Relaxed structures: P212121 BaSiO3(001) on F-43m GaP(100)

5 cells of BaSiO3(001) on 8 of GaP(100), with [010] along [001]; the film is strained by −2.5% and −4.9% in the plane and +3.5% along its normal. The learned potential PET-MAD placed the film on the substrate, for up to three pairs of terminations. DFT then relaxed up to 6 Å on each side of the interface, with the rest of the substrate held and the rest of the film rigid, and the same atoms of each slab alone.

The strained slab of P212121 BaSiO3(001) alone (30 Ba, 90 O and 30 Si atoms), relaxed in r2SCAN+rVV10:
150
Lattice="3.8427 3.8427 0 -15.3709 15.3709 0 0 0 30.24" pbc="T T F"
O -1.562 4.574 6.578
O -4.635 7.649 6.578
O -7.71 10.724 6.578
O -10.784 13.797 6.578
O -13.858 16.873 6.577
Ba -1.111 1.88 6.895
Ba -4.185 4.955 6.895
Ba -7.258 8.029 6.894
Ba -10.333 11.102 6.895
Ba -13.406 14.178 6.894
O 0.266 6.411 7.569
O -2.808 9.486 7.57
O -5.882 12.559 7.57
O -8.957 15.634 7.569
O -12.03 18.708 7.571
Si -0.627 5.1 7.745
Si -3.701 8.175 7.745
Si -6.775 11.248 7.745
Si -9.849 14.323 7.745
Si -12.924 17.397 7.745
O 0.468 3.896 8.125
O -2.607 6.97 8.125
O -5.681 10.043 8.124
O -8.754 13.119 8.124
O -11.83 16.191 8.124
O 1.714 2.062 9.258
O -1.359 5.137 9.258
O -4.434 8.21 9.257
O -7.508 11.285 9.257
O -10.582 14.359 9.257
Si 0.473 3.108 9.59
Si -2.601 6.182 9.59
Si -5.676 9.256 9.591
Si -8.75 12.331 9.59
Si -11.824 15.405 9.591
O -0.845 2.209 9.708
O -3.919 5.283 9.708
O -6.993 8.357 9.71
O -10.067 11.431 9.707
O -13.141 14.505 9.71
Ba 0.634 6.688 10.516
Ba -2.44 9.763 10.516
Ba -5.514 12.837 10.516
Ba -8.588 15.911 10.516
Ba -11.662 18.985 10.516
O 0.915 3.989 10.849
O -2.159 7.063 10.849
O -5.233 10.137 10.849
O -8.308 13.211 10.849
O -11.382 16.286 10.849
O 0.529 0.582 12.962
O -2.545 3.657 12.962
O -5.62 6.731 12.962
O -8.694 9.805 12.962
O -11.768 12.879 12.962
Ba 0.133 3.346 13.278
Ba -2.941 6.42 13.278
Ba -6.015 9.495 13.278
Ba -9.089 12.569 13.278
Ba -12.164 15.643 13.278
O 2.57 2.647 13.983
O -0.504 5.721 13.983
O -3.579 8.796 13.983
O -6.653 11.87 13.983
O -9.727 14.944 13.983
Si 3.468 3.945 14.19
Si 0.394 7.019 14.19
Si -2.68 10.093 14.19
Si -5.754 13.168 14.19
Si -8.828 16.242 14.19
O 2.406 5.161 14.565
O -0.668 8.235 14.565
O -3.742 11.309 14.565
O -6.817 14.384 14.565
O -9.891 17.458 14.565
O -2.684 3.143 15.671
O -5.758 6.217 15.671
O -8.832 9.291 15.671
O -11.907 12.366 15.671
O -14.981 15.44 15.671
Si -1.468 2.079 16.047
Si -4.542 5.153 16.047
Si -7.616 8.227 16.047
Si -10.69 11.301 16.047
Si -13.764 14.376 16.047
O -0.153 2.953 16.256
O -3.227 6.027 16.256
O -6.301 9.101 16.256
O -9.375 12.176 16.256
O -12.449 15.25 16.256
Ba 2.213 2.331 16.965
Ba -0.861 5.405 16.965
Ba -3.936 8.479 16.965
Ba -7.01 11.554 16.965
Ba -10.084 14.628 16.965
O 1.873 5.035 17.277
O -1.201 8.109 17.277
O -4.275 11.183 17.277
O -7.349 14.257 17.277
O -10.423 17.331 17.277
O -1.512 4.628 19.389
O -4.586 7.702 19.389
O -7.66 10.776 19.389
O -10.734 13.85 19.389
O -13.808 16.925 19.389
Ba -1.142 1.83 19.726
Ba -4.216 4.904 19.726
Ba -7.29 7.979 19.726
Ba -10.364 11.053 19.726
Ba -13.438 14.127 19.726
O 0.266 6.384 20.519
O -2.808 9.458 20.519
O -5.883 12.532 20.519
O -8.957 15.606 20.519
O -12.031 18.68 20.519
Si -0.631 5.066 20.647
Si -3.705 8.14 20.647
Si -6.779 11.214 20.647
Si -9.854 14.288 20.647
Si -12.928 17.362 20.647
O 0.416 3.826 20.977
O -2.658 6.901 20.977
O -5.732 9.975 20.977
O -8.807 13.049 20.977
O -11.881 16.123 20.977
O 1.658 1.999 22.113
O -1.416 5.073 22.113
O -4.49 8.147 22.113
O -7.564 11.221 22.113
O -10.638 14.296 22.113
Si 0.462 3.102 22.496
Si -2.612 6.176 22.496
Si -5.686 9.25 22.496
Si -8.761 12.324 22.496
Si -11.835 15.398 22.496
O -0.848 2.213 22.689
O -3.922 5.287 22.689
O -6.996 8.361 22.689
O -10.07 11.435 22.689
O -13.145 14.509 22.689
Ba 0.604 6.652 23.36
Ba -2.47 9.727 23.36
Ba -5.545 12.801 23.36
Ba -8.619 15.875 23.36
Ba -11.693 18.949 23.36
O 0.995 4.045 23.651
O -2.079 7.119 23.651
O -5.153 10.193 23.651
O -8.227 13.267 23.651
O -11.302 16.341 23.651

The interface (30 Ba, 56 Ga, 90 O, 56 P and 30 Si atoms), relaxed in r2SCAN+rVV10:
262
Lattice="3.8427 3.8427 0 -15.3709 15.3709 0 0 0 51.84" pbc="T T F"
P -1.919 3.831 6.763
P -5.761 7.674 6.763
P -9.604 11.517 6.763
P -13.447 15.36 6.763
Ga -3.376 3.841 8.456
Ga -0.467 3.842 8.46
Ga -7.219 7.684 8.456
Ga -4.31 7.685 8.46
Ga -11.062 11.527 8.456
Ga -8.153 11.527 8.46
Ga -14.904 15.369 8.456
Ga -11.996 15.37 8.46
P 0.002 1.92 9.738
P -3.841 5.763 9.738
P 0 5.765 9.738
P -7.683 9.605 9.738
P -3.843 9.608 9.738
P -11.526 13.448 9.738
P -7.686 13.45 9.738
P -11.528 17.293 9.738
Ga 1.923 1.947 11.118
Ga 1.922 5.737 11.116
Ga -1.92 5.79 11.118
Ga -5.763 9.632 11.118
Ga -1.92 9.58 11.116
Ga -5.763 13.422 11.116
Ga -9.606 13.475 11.118
Ga -9.606 17.265 11.116
P -1.922 3.842 12.46
P 1.921 3.842 12.487
P -5.765 7.684 12.46
P -1.922 7.685 12.487
P -9.608 11.527 12.46
P -5.765 11.527 12.487
P -13.451 15.37 12.46
P -9.608 15.37 12.487
Ga 0 0 13.826
Ga -3.843 3.843 13.826
Ga 0 3.843 13.826
Ga -7.685 7.685 13.826
Ga -3.843 7.685 13.826
Ga -11.528 11.528 13.826
Ga -7.685 11.528 13.826
Ga -11.528 15.371 13.826
P 0 1.921 15.185
P -3.843 5.764 15.185
P 0 5.764 15.185
P -7.685 9.607 15.185
P -3.843 9.607 15.185
P -11.528 13.45 15.185
P -7.685 13.45 15.185
P -11.528 17.292 15.185
Ga -1.921 1.921 16.544
Ga 1.921 1.921 16.544
Ga -5.764 5.764 16.544
Ga -1.921 5.764 16.544
Ga -9.607 9.607 16.544
Ga -5.764 9.607 16.544
Ga -13.45 13.45 16.544
Ga -9.607 13.45 16.544
P -1.921 3.843 17.902
P 1.921 3.843 17.902
P -5.764 7.685 17.902
P -1.921 7.685 17.902
P -9.607 11.528 17.902
P -5.764 11.528 17.902
P -13.45 15.371 17.902
P -9.607 15.371 17.902
Ga 0 0 19.261
Ga -3.843 3.843 19.261
Ga 0 3.843 19.261
Ga -7.685 7.685 19.261
Ga -3.843 7.685 19.261
Ga -11.528 11.528 19.261
Ga -7.685 11.528 19.261
Ga -11.528 15.371 19.261
P 0.059 1.916 20.617
P -3.861 5.788 20.636
P -0.022 5.766 20.587
P -7.68 9.607 20.649
P -3.876 9.622 20.612
P -11.567 13.432 20.621
P -7.704 13.44 20.626
P -11.515 17.284 20.622
Ga 1.927 5.741 21.855
Ga -1.916 5.827 21.966
Ga -5.82 5.857 21.965
Ga -9.614 9.631 22.011
Ga -5.76 9.688 22.036
Ga -9.663 13.388 21.987
Ga -13.385 17.214 22.025
Ga -9.624 17.187 22.035
P -1.953 3.814 23.208
P 1.941 3.887 23.286
P -1.957 7.785 23.33
P -5.828 7.757 23.415
P -9.656 11.51 23.407
P -13.362 15.255 23.41
P -9.678 15.253 23.402
P -5.842 11.581 23.453
Ga -0.041 3.429 24.447
Ga 0.062 0.477 24.504
Ga -3.822 4.26 24.523
Ga -3.879 7.269 24.604
Ga -7.767 8.103 24.747
Ga -7.746 14.956 24.747
Ga -7.795 11.919 24.849
Ga -11.499 15.02 24.974
P 0.304 2 26.127
P -3.207 5.719 26.085
P -12.309 12.988 26.081
P -7.34 9.899 26.209
O -8.469 9.772 27.545
O -11.796 12.812 27.698
Ba 1.54 4.529 27.97
O -5.802 6.301 28.126
Ba -4.441 10.456 28.136
Ba -7.596 13.688 28.08
O -2.739 3.279 28.172
O -15.134 15.541 28.236
Ba -11.061 16.851 28.246
Ba -1.447 7.438 28.362
O -9.96 14.51 28.777
O -3.951 8.2 28.985
Si -7.739 10.089 29.021
O -6.888 11.423 29.012
Si -10.865 13.236 28.977
O 1.944 2.205 29.154
O -0.769 4.948 29.174
Si -4.814 6.88 29.211
O -9.9 11.922 29.24
Si -1.765 3.709 29.346
Si -14.2 16.192 29.334
O -6.814 8.801 29.398
O -12.944 15.081 29.538
O -3.698 5.73 29.633
O -0.915 2.34 29.756
O -8.799 9.996 30.262
O -11.658 13.164 30.404
O -5.572 7.044 30.714
Si -9.936 11.115 30.733
O -2.518 3.867 30.844
O 0.552 0.708 30.889
Si -6.86 8.047 30.912
Si -12.918 14.149 30.905
O -7.426 14.096 30.868
O -4.324 10.975 30.984
O -10.356 17.044 30.997
Si -3.724 4.964 31.101
O -1.226 7.955 31.229
Si -0.617 1.834 31.303
Ba -3.573 8.552 31.912
Ba -6.626 11.674 31.858
Ba -9.716 14.687 31.916
O 2.027 4.904 31.984
Ba -0.445 5.476 31.958
O -9.425 11.92 32.013
Ba -12.742 17.774 31.962
O -6.562 9.022 32.145
O -12.402 14.887 32.225
O 0.046 2.898 32.285
O -3.289 5.908 32.312
O 0.179 6.291 34.351
O -2.895 9.365 34.351
O -5.97 12.439 34.351
O -9.044 15.513 34.351
O -12.118 18.587 34.351
Ba -0.985 2.138 34.666
Ba -4.06 5.212 34.666
Ba -7.134 8.286 34.666
Ba -10.208 11.36 34.666
Ba -13.282 14.434 34.666
O -1.623 4.513 35.371
O -4.697 7.587 35.371
O -7.771 10.661 35.371
O -10.845 13.735 35.371
O -13.92 16.81 35.371
Si 2.35 2.737 35.579
Si -0.724 5.811 35.579
Si -3.799 8.885 35.579
Si -6.873 11.959 35.579
Si -9.947 15.033 35.579
O 1.287 3.953 35.953
O -1.787 7.027 35.953
O -4.861 10.101 35.953
O -7.935 13.175 35.953
O -11.009 16.249 35.953
O 0.04 5.777 37.059
O -3.034 8.851 37.059
O -6.108 11.926 37.059
O -9.182 15 37.059
O -12.257 18.074 37.059
Si 1.257 4.713 37.435
Si -1.818 7.787 37.435
Si -4.892 10.861 37.435
Si -7.966 13.936 37.435
Si -11.04 17.01 37.435
O -1.271 1.745 37.644
O -4.345 4.819 37.644
O -7.42 7.893 37.644
O -10.494 10.967 37.644
O -13.568 14.041 37.644
Ba 1.094 1.123 38.353
Ba -1.98 4.197 38.353
Ba -5.054 7.271 38.353
Ba -8.128 10.345 38.353
Ba -11.202 13.419 38.353
O 0.755 3.826 38.666
O -2.319 6.901 38.666
O -5.394 9.975 38.666
O -8.468 13.049 38.666
O -11.542 16.123 38.666
O -2.63 3.419 40.777
O -5.704 6.494 40.777
O -8.779 9.568 40.777
O -11.853 12.642 40.777
O -14.927 15.716 40.777
Ba 1.583 4.465 41.114
Ba -1.492 7.539 41.114
Ba -4.566 10.613 41.114
Ba -7.64 13.687 41.114
Ba -10.714 16.761 41.114
O -0.853 5.175 41.907
O -3.927 8.249 41.907
O -7.001 11.324 41.907
O -10.075 14.398 41.907
O -13.149 17.472 41.907
Si -1.75 3.857 42.036
Si -4.824 6.931 42.036
Si -7.898 10.005 42.036
Si -10.972 13.079 42.036
Si -14.046 16.154 42.036
O -0.703 2.618 42.365
O -3.777 5.692 42.365
O -6.851 8.766 42.365
O -9.925 11.84 42.365
O -12.999 14.915 42.365
O 0.54 0.79 43.501
O -2.534 3.865 43.501
O -5.609 6.939 43.501
O -8.683 10.013 43.501
O -11.757 13.087 43.501
Si -0.657 1.893 43.884
Si -3.731 4.967 43.884
Si -6.805 8.041 43.884
Si -9.879 11.116 43.884
Si -12.953 14.19 43.884
O 1.876 4.847 44.078
O -1.198 7.921 44.078
O -4.272 10.995 44.078
O -7.346 14.069 44.078
O -10.42 17.144 44.078
Ba -0.515 5.444 44.749
Ba -3.589 8.518 44.749
Ba -6.663 11.592 44.749
Ba -9.737 14.667 44.749
Ba -12.811 17.741 44.749
O -0.123 2.836 45.039
O -3.198 5.91 45.039
O -6.272 8.985 45.039
O -9.346 12.059 45.039
O -12.42 15.133 45.039
